Relaxed point defects in Cs2Cu2SnS4 (Fddd)

Each is one defect in a periodic cell, named by the atoms that it adds and removes. Nearby atoms may have rearranged, and its site needn't be the most stable one. Unless it was free, the lattice is the bulk crystal's, which may come from another functional.

S in place of one Cs atom (Cs11Cu12S25Sn6, charge -2, atomic moments summing to 0.7 μB), loosely relaxed in r2SCAN:
54
Lattice="-8.9365 7.24 0 -8.9365 -7.24 0 0 7.24 12.4662" pbc="T T T"
Cs -12.602 -1.827 1.328
Cs -6.596 -1.839 1.409
Cs -9.963 5.592 1.486
S -9.501 -4.025 1.635
S -15.724 0.349 1.597
S -9.69 0.375 1.646
S -3.912 0.531 1.555
Cu -14.085 1.738 1.628
S -12.428 3.099 1.581
Cu -8.152 1.861 1.75
Cu -2.24 1.875 1.65
S -6.586 3.321 1.78
Sn -17.049 1.787 3.024
Sn -11.095 1.725 3.068
Sn -5.213 1.852 3.102
S -15.594 3.176 4.347
Cu -14.035 1.706 4.366
Cu -2.216 1.795 4.38
S -9.519 7.655 4.424
S -12.445 0.27 4.46
S -6.519 0.39 4.532
Cu -8.165 1.767 4.511
S -3.823 3.207 4.537
S -9.817 3.136 4.57
Cs -12.597 5.416 4.791
Cs -6.756 5.473 4.935
Cs -9.594 -2.168 5.183
Cs -11.203 1.589 7.679
Cs -5.169 1.799 7.668
S -13.86 4.058 7.783
S -11.187 6.793 7.842
Cu -15.746 5.117 7.931
Cu -9.641 5.332 7.928
S -8.202 -0.392 8.048
S -8.091 3.863 7.976
S -5.711 6.952 7.973
S -8.261 10.621 8.015
S -2.529 4.141 8.088
Cu -4.053 5.614 8.063
Sn -0.598 5.174 9.318
Sn -12.56 5.424 9.285
Sn -6.809 5.35 9.412
Cu -3.752 5.267 10.608
S -2.15 6.702 10.644
S -11.451 3.817 10.727
S -13.774 6.974 10.683
Cs -5.852 9.254 10.7
S -5.44 3.934 10.822
Cu -9.792 5.158 10.817
Cs -10.736 9.05 10.783
Cu -15.51 5.745 10.891
S -8.197 6.559 10.982
Cs -8.288 1.67 11.052
S -8.248 11.763 11.352

S in place of one Cu atom (Cs12Cu11S25Sn6, charge +1), loosely relaxed in r2SCAN:
54
Lattice="-8.9365 7.24 0 -8.9365 -7.24 0 0 7.24 12.4662" pbc="T T T"
Cs -6.585 -1.891 1.336
Cs -12.652 -1.775 1.287
Cs -9.567 5.359 1.394
S -15.742 0.403 1.648
Cu -14.126 1.801 1.637
S -12.519 3.216 1.594
S -9.519 -3.985 1.695
S -9.885 0.433 1.708
S -3.779 0.4 1.692
Cu -2.173 1.822 1.719
S -6.407 3.307 1.696
S -8.11 1.297 2.209
Sn -17.085 1.817 3.082
Sn -5.023 1.909 3.081
Sn -11.343 1.897 3.204
Cu -8.2 1.832 4.43
S -12.559 0.321 4.523
Cu -14.123 1.786 4.467
Cu -2.146 1.814 4.522
S -15.705 3.226 4.493
S -9.485 7.63 4.51
S -6.483 0.561 4.578
S -9.897 3.17 4.637
S -3.741 3.24 4.606
Cs -9.667 -1.872 4.912
Cs -6.663 5.429 4.865
Cs -12.628 5.509 4.853
Cs -8.184 9.061 7.609
Cs -11.264 1.779 7.71
Cs -5.24 1.866 7.703
S -8.366 -0.378 7.935
S -8.113 4.035 7.908
S -2.141 4.036 7.936
S -14.058 4.063 7.864
S -11.323 6.871 7.91
S -5.375 6.852 7.943
Cu -9.72 5.448 7.963
Cu -3.756 5.449 7.997
Cu -15.68 5.46 7.961
Sn -12.7 5.449 9.307
Sn -6.756 5.44 9.342
Sn -0.77 5.432 9.364
S -11.355 4.02 10.727
S -5.379 4.011 10.732
Cu -15.658 5.426 10.685
Cu -9.725 5.411 10.694
Cu -3.76 5.417 10.728
S -14.061 6.856 10.734
S -8.318 11.236 10.734
S -8.116 6.824 10.794
S -2.127 6.798 10.828
Cs -11.206 9.08 10.919
Cs -8.251 1.819 11.049
Cs -5.247 9.035 11.063

S in place of one Sn atom (Cs12Cu12S25Sn5, charge +2), relaxed in r2SCAN:
54
Lattice="-8.9365 7.24 0 -8.9365 -7.24 0 0 7.24 12.4662" pbc="T T T"
Cs -12.631 -1.808 1.347
Cs -6.635 -1.679 1.29
Cs -9.689 5.299 1.289
S -9.783 0.419 1.688
S -3.761 0.435 1.685
S -12.552 3.2 1.706
S -6.525 3.226 1.709
Cu -8.16 1.831 1.757
Cu -2.11 1.769 1.766
Cu -14.204 1.867 1.771
S -9.326 -4.211 1.934
S -15.921 0.6 1.914
S -17.089 1.804 3.112
Sn -11.138 1.805 3.117
Sn -5.174 1.805 3.115
S -15.923 3.005 4.319
S -9.327 7.825 4.299
S -12.552 0.408 4.53
S -6.527 0.391 4.524
Cu -14.206 1.738 4.466
Cu -8.159 1.788 4.476
Cu -2.111 1.845 4.461
S -9.785 3.197 4.543
S -3.762 3.179 4.546
Cs -9.688 -1.69 4.944
Cs -6.635 5.291 4.946
Cs -12.631 5.423 4.885
Cs -11.196 1.804 7.669
Cs -5.236 1.815 7.666
Cs -8.221 9.047 7.775
S -14.064 4.034 7.897
S -8.107 4.029 7.931
S -2.138 4.039 7.91
S -5.377 6.849 7.929
S -11.328 6.852 7.921
S -8.346 -0.38 7.951
Cu -15.67 5.451 7.985
Cu -9.712 5.45 7.987
Cu -3.753 5.451 7.986
Sn -0.78 5.429 9.35
Sn -12.693 5.429 9.35
Sn -6.729 5.428 9.352
Cu -15.671 5.409 10.713
Cu -9.712 5.409 10.714
Cu -3.753 5.408 10.715
S -8.344 11.237 10.747
S -11.327 4.005 10.779
S -5.375 4.007 10.771
S -14.064 6.824 10.802
S -8.107 6.83 10.771
S -2.136 6.818 10.792
Cs -8.22 1.807 10.923
Cs -5.234 9.04 11.033
Cs -11.196 9.051 11.032

S in place of one Sn atom (Cs12Cu12S25Sn5, charge +1, atomic moments summing to 0.7 μB), relaxed in r2SCAN:
54
Lattice="-8.9365 7.24 0 -8.9365 -7.24 0 0 7.24 12.4662" pbc="T T T"
Cs -6.669 -1.755 1.342
Cs -9.657 5.374 1.342
Cs -12.63 -1.811 1.376
S -9.778 0.416 1.688
S -3.783 0.426 1.682
S -12.524 3.211 1.7
S -6.532 3.228 1.708
S -9.399 -4.143 1.85
S -15.843 0.538 1.84
Cu -8.161 1.831 1.753
Cu -2.124 1.77 1.765
Cu -14.176 1.862 1.769
S -17.09 1.805 3.116
Sn -11.139 1.806 3.117
Sn -5.173 1.806 3.115
S -15.842 3.076 4.394
S -9.406 7.751 4.381
S -12.526 0.4 4.533
S -6.533 0.389 4.526
Cu -14.178 1.749 4.467
Cu -8.16 1.788 4.48
Cu -2.127 1.843 4.465
S -9.78 3.199 4.546
S -3.784 3.188 4.549
Cs -9.656 -1.763 4.891
Cs -12.629 5.424 4.857
Cs -6.67 5.367 4.893
Cs -11.191 1.805 7.657
Cs -5.242 1.815 7.656
Cs -8.22 9.05 7.666
S -14.062 4.034 7.902
S -8.109 4.027 7.934
S -2.14 4.038 7.914
S -5.378 6.849 7.933
S -11.332 6.851 7.924
S -8.347 -0.38 7.952
Cu -15.672 5.448 7.98
Cu -9.714 5.451 7.981
Cu -3.754 5.451 7.98
Sn -0.777 5.427 9.349
Sn -12.695 5.428 9.35
Sn -6.734 5.428 9.35
Cu -15.673 5.412 10.719
Cu -9.714 5.409 10.719
Cu -3.755 5.409 10.72
S -8.345 11.236 10.746
S -11.331 4.005 10.776
S -5.376 4.008 10.767
S -14.061 6.822 10.799
S -8.108 6.829 10.767
S -2.137 6.817 10.786
Cs -8.219 1.803 11.03
Cs -11.19 9.049 11.042
Cs -5.243 9.039 11.043

Cs in place of one S atom (Cs13Cu12S23Sn6, charge +1), loosely relaxed in r2SCAN:
54
Lattice="-8.9365 7.24 0 -8.9365 -7.24 0 0 7.24 12.4662" pbc="T T T"
Cs -12.716 -1.863 1.369
Cs -6.783 -1.711 1.467
S -15.682 0.515 1.63
S -9.565 -4.029 1.661
S -9.727 0.529 1.715
Cs -9.742 5.637 1.667
Cu -14.084 1.938 1.803
S -12.431 3.314 1.797
S -3.789 0.339 1.885
Cu -2.218 1.805 1.904
S -6.53 3.156 2.053
Cu -8.319 2.031 2.722
Sn -17.06 1.871 3.082
Sn -11.177 1.763 3.167
Sn -5.17 1.669 3.372
Cu -14.171 1.871 4.506
S -15.75 3.323 4.498
S -9.388 7.637 4.548
S -12.609 0.406 4.56
Cu -2.134 1.715 4.636
S -9.604 2.971 4.593
Cs -9.916 -1.932 4.697
S -3.778 3.082 4.739
S -6.472 0.151 4.786
Cs -12.447 5.369 4.857
Cs -6.59 5.423 4.905
Cu -8.323 1.289 5.274
Cu -6.712 -1.213 6.917
S -8.519 0.018 7.3
Cs -8.151 9.068 7.498
Cs -11.325 1.934 7.575
Cs -5.248 1.967 7.724
S -14.345 4.37 7.703
S -2 4.044 7.92
S -8.094 4.178 7.925
S -11.363 6.969 7.911
Cu -3.609 5.461 8.025
Cu -9.726 5.574 7.965
S -5.228 6.882 8.003
Sn -0.324 5.477 9.028
Sn -12.793 5.52 9.216
Cu -15.746 5.298 9.377
Sn -6.686 5.514 9.357
S -11.399 4.123 10.619
Cu -9.771 5.536 10.62
Cu -3.528 5.241 10.674
S -14.41 6.561 10.666
S -5.369 4.131 10.84
S -1.761 6.456 10.827
S -8.101 6.895 10.765
Cs -8.23 1.812 10.996
Cs -4.539 8.622 11.157
Cs -11.879 8.86 11.167
Cs -8.317 10.163 11.75

Cu in place of one S atom (Cs12Cu13S23Sn6, charge +1), loosely relaxed in r2SCAN:
54
Lattice="-8.9365 7.24 0 -8.9365 -7.24 0 0 7.24 12.4662" pbc="T T T"
Cs -6.751 -1.723 1.327
S -6.752 3.553 1.27
Cs -12.526 -1.72 1.427
S -3.905 0.68 1.437
Cu -8.345 2.136 1.37
S -9.821 0.597 1.606
Cu -2.264 2.048 1.634
S -12.644 3.307 1.729
Cs -9.94 5.683 1.707
S -9.546 -3.835 1.806
S -15.858 0.47 1.827
Cu -14.246 1.885 1.855
Sn -5.367 1.997 2.805
Sn -11.201 1.926 3.093
Sn -17.181 1.934 3.219
S -6.65 0.522 4.214
Cu -8.23 1.951 4.259
Cu -2.458 1.979 4.309
S -4.086 3.386 4.313
S -12.481 0.468 4.53
S -9.829 3.347 4.504
Cu -14.129 1.847 4.583
S -9.763 7.852 4.577
S -15.781 3.221 4.721
Cs -12.766 5.456 4.851
Cs -6.771 5.586 4.852
Cs -9.825 -1.919 5.125
Cs -5.235 1.765 7.479
Cs -10.915 1.653 7.602
Cs -8.191 8.76 7.614
Cu -15.585 5.016 7.761
S -13.883 3.742 7.891
S -8.033 4.003 7.876
S -5.074 6.542 7.903
S -11.37 6.714 7.934
Cu -9.708 5.347 7.959
S -8.17 -0.778 8.251
Cu -3.46 5.168 8.278
S -1.847 3.741 8.366
Sn -6.611 5.323 9.326
Sn -12.649 5.245 9.362
Sn -9.405 12.21 9.975
Cu -15.868 5.899 10.067
Cu -9.611 5.416 10.643
S -7.983 6.825 10.66
S -11.175 3.946 10.772
S -5.364 3.915 10.841
Cs -4.948 8.833 10.775
Cu -3.67 5.244 10.916
S -14.006 6.509 10.92
S -1.994 6.596 10.965
Cs -11.444 8.877 11.12
Cs -8.257 1.857 11.219
Cu -7.714 11.325 11.756

Cu in place of one S atom (Cs12Cu13S23Sn6, charge +3), loosely relaxed in r2SCAN:
54
Lattice="-8.9365 7.24 0 -8.9365 -7.24 0 0 7.24 12.4662" pbc="T T T"
Cs -6.602 -1.708 1.391
Cs -12.485 -1.657 1.586
S -9.84 0.566 1.637
S -3.705 0.621 1.589
Cu -8.238 1.97 1.628
S -6.669 3.426 1.65
Cs -9.719 5.64 1.683
Cu -2.125 2.049 1.803
S -12.539 3.406 1.757
S -9.436 -3.801 1.866
S -15.745 0.589 1.977
Cu -14.15 2.01 1.954
Sn -5.124 1.947 2.998
Sn -11.148 1.976 3.121
Sn -17.122 2.009 3.361
S -6.55 0.509 4.3
Cu -8.142 1.931 4.353
S -9.732 3.349 4.528
S -3.924 3.405 4.501
Cs -9.795 -1.658 4.602
S -12.488 0.563 4.567
Cu -2.286 2.023 4.581
Cu -14.091 1.981 4.697
S -9.637 7.83 4.677
S -15.711 3.396 4.882
Cs -12.59 5.533 4.914
Cs -6.722 5.575 4.883
Cu -15.775 4.538 6.876
Cs -5.449 1.849 7.429
S -8.138 -0.948 7.485
Cs -11.024 1.839 7.528
S -2.119 3.677 7.74
Cs -8.266 8.638 7.74
S -8.259 4.128 7.929
S -14.088 3.602 7.995
Cu -3.671 5.155 7.981
S -5.241 6.621 7.972
Cu -9.958 5.436 8.188
S -11.697 6.726 8.202
Sn -0.908 5.323 8.915
Cu -15.974 5.733 9.242
Sn -6.77 5.343 9.378
Sn -12.87 5.063 9.471
S -5.363 3.914 10.741
Cu -3.654 5.208 10.703
Cu -9.77 5.387 10.829
S -1.867 6.402 10.776
S -8.105 6.753 10.824
S -14.687 6.06 10.932
Cs -5.012 8.672 10.946
S -11.376 3.959 10.997
Cs -11.516 8.873 11.176
Cs -8.253 1.893 11.359
Cu -6.22 11.767 12.342

Cu in place of one S atom (Cs12Cu13S23Sn6, charge -1), loosely relaxed in r2SCAN:
54
Lattice="-8.9365 7.24 0 -8.9365 -7.24 0 0 7.24 12.4662" pbc="T T T"
S -6.971 3.542 0.559
Cu -8.293 1.951 1.078
Cs -12.834 -1.939 1.311
Cs -6.73 -1.811 1.564
S -9.673 0.375 1.625
Cs -9.772 5.55 1.628
S -9.595 -4.087 1.794
S -15.701 0.434 1.768
Cu -14.049 1.812 1.846
S -12.391 3.176 1.784
S -3.947 0.387 1.924
Cu -2.339 1.809 1.967
Sn -10.959 1.74 3.128
Sn -17.109 1.787 3.199
Sn -5.608 1.798 3.262
S -12.415 0.371 4.519
Cu -14.048 1.77 4.509
Cu -2.256 1.713 4.611
S -15.697 3.147 4.614
S -9.571 3.065 4.591
S -3.874 3.112 4.63
S -9.495 7.623 4.668
Cu -8.094 1.501 4.8
Cs -12.564 5.402 4.814
Cs -6.568 5.403 4.894
Cs -9.832 -1.989 4.992
S -6.631 -0.079 5
Cu -6.639 -1.198 6.921
Cs -11.2 1.811 7.631
Cs -5.135 1.942 7.693
Cs -8.115 9.047 7.699
S -8.071 4.053 7.945
S -14.387 4.349 7.903
S -11.32 6.854 7.881
Cu -9.702 5.449 7.96
S -5.251 6.751 8.041
S -8.432 -0.287 8.079
S -1.983 3.96 8.175
Cu -3.609 5.366 8.208
Sn -12.78 5.521 9.283
Sn -6.717 5.401 9.427
Cu -15.747 5.885 9.44
Sn -0.49 5.273 9.622
S -11.424 4.04 10.639
Cu -9.776 5.427 10.651
S -14.154 6.877 10.704
S -8.124 6.803 10.808
S -5.411 3.991 10.901
Cu -3.698 5.283 10.886
S -2.043 6.643 10.956
Cs -11.272 9.005 11.121
Cs -8.239 1.767 11.168
Cs -4.909 8.733 11.172
Cu -7.764 11.538 11.19

Cu in place of one S atom (Cs12Cu13S23Sn6, charge +2, atomic moments summing to 0.7 μB), loosely relaxed in r2SCAN:
54
Lattice="-8.9365 7.24 0 -8.9365 -7.24 0 0 7.24 12.4662" pbc="T T T"
Cs -6.609 -1.697 1.378
Cs -12.465 -1.662 1.581
S -9.858 0.577 1.635
S -3.721 0.647 1.563
Cu -8.259 1.984 1.606
S -6.683 3.434 1.586
Cs -9.784 5.661 1.57
Cu -2.123 2.05 1.812
S -12.566 3.407 1.77
S -9.434 -3.793 1.892
S -15.767 0.584 1.976
Cu -14.169 2.002 1.972
Sn -5.141 1.969 2.964
Sn -11.168 1.976 3.127
Sn -17.108 2.021 3.384
S -6.546 0.528 4.277
Cu -8.154 1.932 4.338
S -9.749 3.342 4.528
S -3.944 3.419 4.461
S -12.505 0.555 4.56
Cu -2.311 2.027 4.573
Cs -9.816 -1.689 4.72
S -9.658 7.836 4.657
Cu -14.103 1.974 4.75
Cs -12.586 5.522 4.942
Cs -6.768 5.569 4.88
S -15.725 3.38 4.951
Cu -15.681 4.597 6.997
Cs -5.405 1.88 7.423
S -8.124 -0.964 7.557
Cs -10.938 1.614 7.581
S -2.181 3.782 7.706
Cs -8.352 8.708 7.74
S -13.953 3.551 7.922
S -8.29 4.092 7.937
S -5.344 6.655 7.942
Cu -3.737 5.223 7.984
Cu -9.968 5.425 8.172
S -11.679 6.745 8.206
Sn -0.652 4.965 9.21
Cu -15.904 5.871 9.319
Sn -12.826 5.033 9.436
Sn -6.806 5.345 9.367
Cu -3.677 5.194 10.617
S -1.946 6.472 10.627
S -5.412 3.925 10.749
Cu -9.77 5.392 10.831
S -8.128 6.78 10.813
Cs -4.973 8.658 10.894
S -11.346 3.935 10.989
S -14.537 6.098 10.95
Cs -11.512 8.929 11.134
Cs -8.309 1.854 11.334
Cu -6.177 11.775 12.29

Cu in place of one Sn atom (Cs12Cu13S24Sn5, charge -3), relaxed in r2SCAN:
54
Lattice="-8.9365 7.24 0 -8.9365 -7.24 0 0 7.24 12.4662" pbc="T T T"
Cs -12.631 -1.807 1.44
Cs -9.581 5.726 1.547
Cs -6.734 -2.129 1.568
S -9.588 -4.001 1.739
S -15.675 0.419 1.729
S -9.754 0.4 1.692
S -3.868 0.402 1.652
Cu -8.16 1.831 1.744
S -12.438 3.234 1.673
S -6.551 3.242 1.709
Cu -14.095 1.831 1.77
Cu -2.225 1.824 1.767
Cu -17.129 1.809 3.122
Sn -11.138 1.807 3.117
Sn -5.172 1.804 3.114
S -6.554 0.374 4.523
Cu -14.099 1.787 4.463
Cu -8.159 1.79 4.488
Cu -2.219 1.793 4.459
S -15.681 3.197 4.51
S -9.756 3.216 4.543
S -9.587 7.611 4.5
S -12.442 0.382 4.561
S -3.868 3.209 4.574
Cs -9.584 -2.109 4.685
Cs -6.729 5.737 4.67
Cs -12.626 5.421 4.791
Cs -8.213 9.053 7.256
Cs -11.176 1.819 7.58
Cs -5.257 1.81 7.577
S -8.36 -0.433 7.891
S -14.04 4.021 7.925
S -2.15 4.022 7.941
S -8.084 4.073 7.871
Cu -15.679 5.402 7.932
Cu -9.702 5.478 7.943
Cu -3.756 5.449 7.976
S -11.34 6.86 7.957
S -5.368 6.866 7.966
Sn -12.696 5.427 9.349
Sn -0.769 5.428 9.349
Sn -6.741 5.427 9.351
S -11.342 3.993 10.744
S -5.365 3.991 10.737
Cu -3.757 5.413 10.725
Cu -9.702 5.373 10.759
Cu -15.679 5.452 10.762
S -14.041 6.835 10.771
S -8.085 6.779 10.832
S -2.147 6.835 10.756
S -8.359 11.286 10.804
Cs -11.174 9.035 11.12
Cs -5.261 9.046 11.119
Cs -8.208 1.798 11.446

Cu in place of one Sn atom (Cs12Cu13S24Sn5, charge -2, atomic moments summing to 0.8 μB), relaxed in r2SCAN:
54
Lattice="-8.9365 7.24 0 -8.9365 -7.24 0 0 7.24 12.4662" pbc="T T T"
Cs -6.736 -1.996 1.497
Cs -12.628 -1.81 1.465
Cs -9.585 5.599 1.484
S -3.886 0.4 1.639
S -9.757 0.401 1.698
Cu -8.16 1.83 1.744
S -12.431 3.229 1.654
S -6.551 3.242 1.713
Cu -2.221 1.778 1.807
Cu -14.1 1.852 1.802
S -9.597 -4.024 1.892
S -15.663 0.416 1.878
Cu -17.098 1.804 3.12
Sn -11.136 1.808 3.117
Sn -5.177 1.806 3.115
S -9.594 7.634 4.348
Cu -14.103 1.761 4.426
Cu -2.215 1.837 4.427
S -15.666 3.199 4.357
S -6.553 0.376 4.519
Cu -8.16 1.791 4.489
S -9.758 3.217 4.536
S -12.433 0.387 4.578
S -3.885 3.213 4.592
Cs -9.588 -1.982 4.749
Cs -6.733 5.608 4.739
Cs -12.626 5.425 4.767
Cs -8.212 9.055 7.218
Cs -11.155 1.821 7.602
Cs -5.276 1.806 7.601
S -8.349 -0.423 7.908
S -14.041 4.02 7.916
S -2.145 4.027 7.937
S -8.092 4.059 7.89
Cu -15.67 5.412 7.945
S -11.34 6.851 7.942
Cu -3.756 5.449 7.977
Cu -9.713 5.458 7.958
S -5.373 6.861 7.959
Sn -12.696 5.426 9.349
Sn -0.768 5.428 9.349
Sn -6.741 5.427 9.351
S -5.37 3.997 10.743
Cu -15.669 5.438 10.747
Cu -9.713 5.392 10.746
Cu -3.756 5.413 10.723
S -11.342 4.002 10.759
S -14.043 6.833 10.779
S -8.093 6.792 10.814
S -2.142 6.831 10.761
S -8.349 11.275 10.787
Cs -11.155 9.034 11.097
Cs -5.28 9.05 11.097
Cs -8.21 1.801 11.485

Sn in place of one S atom (Cs12Cu12S23Sn7, charge -2), loosely relaxed in r2SCAN:
54
Lattice="-8.9365 7.24 0 -8.9365 -7.24 0 0 7.24 12.4662" pbc="T T T"
Cu -8.395 2.303 0.954
Cs -12.631 -1.766 1.329
Cs -6.804 -1.617 1.346
Cs -9.874 5.651 1.431
S -9.722 0.593 1.54
S -15.766 0.411 1.674
Cu -14.181 1.853 1.7
S -12.6 3.294 1.679
S -9.509 -3.983 1.767
S -3.814 0.444 1.796
S -6.551 3.251 1.771
Cu -2.215 1.879 1.857
Sn -11.109 1.888 2.988
Sn -17.072 1.815 3.15
Sn -5.226 1.854 3.191
Cu -8.217 1.859 4.22
S -12.424 0.405 4.407
Cu -14.07 1.783 4.44
S -9.81 3.303 4.444
S -6.663 0.386 4.492
Cu -2.177 1.743 4.594
S -15.697 3.177 4.596
S -9.472 7.613 4.567
S -3.791 3.134 4.699
Cs -12.759 5.41 4.844
Cs -6.66 5.382 4.796
Cs -9.636 -1.842 5.042
Cs -11.094 1.674 7.589
Cs -5.315 1.69 7.635
Cs -8.258 9.036 7.651
S -11.285 6.785 7.819
S -5.436 6.837 7.85
S -8.079 3.949 7.874
S -13.951 3.959 7.934
Cu -9.691 5.359 7.877
Cu -3.813 5.45 7.932
S -2.227 4.037 7.965
S -8.333 -0.569 8.101
Cu -15.684 5.21 8.396
Sn -12.645 5.429 9.317
Sn -6.754 5.403 9.299
Sn -0.716 5.202 9.621
Cu -3.833 5.424 10.672
Cu -9.655 5.455 10.685
S -8.067 6.882 10.682
S -2.268 6.888 10.7
S -13.857 6.985 10.708
S -11.251 4.038 10.754
S -5.453 4.014 10.788
Cu -15.447 5.545 11.042
Cs -11.307 9.133 10.994
Cs -8.26 1.659 11.055
Cs -4.974 8.963 11.07
Sn -8.026 10.867 11.199

Sn in place of one S atom (Cs12Cu12S23Sn7, charge -1, atomic moments summing to 0.5 μB), loosely relaxed in r2SCAN:
54
Lattice="-8.9365 7.24 0 -8.9365 -7.24 0 0 7.24 12.4662" pbc="T T T"
Cu -8.255 2.213 1.093
Cs -12.609 -1.739 1.34
Cs -6.792 -1.691 1.334
S -9.714 0.608 1.503
Cs -9.872 5.631 1.483
S -15.768 0.419 1.68
Cu -14.173 1.853 1.71
S -12.584 3.289 1.681
S -9.532 -3.987 1.762
S -3.85 0.451 1.76
Cu -2.238 1.875 1.843
S -6.491 3.321 1.793
Sn -11.098 1.881 2.991
Sn -17.094 1.814 3.141
Sn -5.251 1.824 3.178
Cu -8.228 1.846 4.316
S -12.413 0.401 4.403
Cu -14.075 1.76 4.44
S -6.676 0.371 4.478
Cu -2.22 1.743 4.55
S -9.806 3.299 4.457
S -9.51 7.617 4.55
S -15.709 3.147 4.601
S -3.84 3.139 4.642
Cs -6.666 5.424 4.818
Cs -12.78 5.369 4.866
Cs -9.656 -1.855 4.999
Cs -11.119 1.698 7.581
Cs -5.308 1.728 7.627
Cs -8.297 9.011 7.636
S -11.323 6.788 7.824
S -8.092 3.984 7.879
S -2.202 4.011 7.942
Cu -9.71 5.386 7.887
Cu -3.778 5.44 7.948
S -5.392 6.842 7.868
S -14.007 3.955 8.011
S -8.351 -0.528 8.064
Cu -15.689 5.285 8.267
Sn -12.644 5.437 9.349
Sn -6.745 5.42 9.294
Sn -0.715 5.214 9.561
Cu -3.796 5.402 10.684
Cu -9.658 5.482 10.684
S -8.059 6.9 10.677
S -13.881 7.006 10.703
S -5.441 4.021 10.772
S -11.247 4.055 10.775
S -2.192 6.822 10.757
Cu -15.404 5.478 10.919
Cs -8.243 1.702 11.049
Cs -4.933 8.928 11.046
Cs -11.337 9.14 11.001
Sn -8.063 10.897 11.305

Sn in place of one Cs atom (Cs11Cu12S24Sn7, charge +1), relaxed in r2SCAN:
54
Lattice="-8.9365 7.24 0 -8.9365 -7.24 0 0 7.24 12.4662" pbc="T T T"
Cs -6.562 -1.653 1.182
Cs -9.761 5.308 1.232
Cs -12.746 -1.745 1.362
S -6.579 3.147 1.55
S -9.954 0.51 1.7
Cu -8.255 1.819 1.715
S -3.664 0.515 1.81
S -9.455 -3.831 1.91
Cu -2.116 1.98 1.914
S -12.772 3.279 1.861
S -15.947 0.412 2.012
Cu -14.344 1.842 2.091
Sn -5.217 1.881 3.084
Sn -11.284 1.896 3.173
Sn -17.196 1.934 3.37
S -6.587 0.429 4.44
Cu -8.201 1.851 4.421
S -9.816 3.27 4.511
S -4.007 3.414 4.536
S -12.622 0.496 4.622
Cs -9.727 -1.579 4.746
Cu -2.373 2.053 4.693
Cs -6.849 5.42 4.831
Cu -14.286 1.824 4.932
Cs -12.662 5.49 4.904
S -9.692 7.931 4.993
S -16.005 3.107 5.18
Sn -8.699 9.162 7.125
Cs -5.331 1.706 7.582
Cs -11.056 1.78 7.658
Cu -3.535 5.091 7.68
S -5.12 6.557 7.735
S -8.222 -0.535 7.785
S -1.812 3.748 7.755
S -13.864 3.976 7.925
S -8.121 3.987 7.859
Cu -15.556 5.282 7.862
S -11.268 6.901 7.945
Cu -9.65 5.494 7.966
Sn -6.617 5.334 9.192
Sn -0.567 5.3 9.245
Sn -12.596 5.443 9.369
Cu -3.666 5.275 10.422
S -2.056 6.681 10.542
S -5.279 3.876 10.596
S -7.931 6.782 10.615
Cu -15.586 5.403 10.673
Cu -9.573 5.404 10.68
S -14.025 6.862 10.724
S -8.212 11.182 10.739
S -11.237 4.065 10.826
Cs -5.195 9.009 10.87
Cs -11.083 8.985 11.015
Cs -8.192 1.806 11.188

Sn in place of one Cu atom (Cs12Cu11S24Sn7, charge +3), loosely relaxed in r2SCAN:
54
Lattice="-8.9365 7.24 0 -8.9365 -7.24 0 0 7.24 12.4662" pbc="T T T"
Cs -6.616 -1.999 1.144
Cs -9.687 5.639 1.122
Cs -12.641 -1.814 1.209
S -9.553 -4.033 1.635
S -15.654 0.443 1.619
S -3.916 0.464 1.641
Cu -14.034 1.84 1.74
Cu -2.261 1.836 1.678
S -12.371 3.2 1.729
S -9.685 0.424 1.941
S -6.66 3.18 1.929
Sn -17.08 1.805 3.02
Sn -8.163 1.796 3.167
Sn -4.893 1.916 3.233
Sn -11.436 1.671 3.275
S -15.695 3.192 4.442
S -9.538 7.615 4.391
Cu -2.14 1.858 4.488
Cu -14.162 1.703 4.568
S -12.608 0.222 4.714
S -6.629 0.725 4.693
S -9.685 2.862 4.718
S -3.693 3.336 4.675
Cs -9.538 -1.897 4.812
Cs -12.628 5.435 4.787
Cs -6.772 5.484 4.817
Cu -8.271 1.784 6.428
Cs -8.245 9.054 7.542
S -2.061 4.172 7.737
Cu -3.77 5.464 7.72
S -8.317 -0.091 7.774
Cs -11.569 1.795 7.776
Cs -4.855 1.83 7.753
S -8.09 3.723 7.757
S -14.161 4.177 7.773
Cu -9.668 5.183 7.814
Cu -15.67 5.696 7.818
S -11.189 6.694 7.802
S -5.482 6.749 7.784
Sn -6.73 5.247 9.199
Sn -12.686 5.427 9.238
Sn -0.796 5.629 9.176
Cu -3.75 5.42 10.462
Cu -15.607 5.611 10.543
S -5.279 3.922 10.605
Cu -9.784 5.254 10.561
S -8.136 6.605 10.621
S -2.232 6.931 10.612
S -8.317 11.491 10.564
S -11.451 3.914 10.668
S -13.929 6.934 10.67
Cs -5.454 9.047 10.948
Cs -8.208 1.817 11.004
Cs -11.022 9.07 10.979
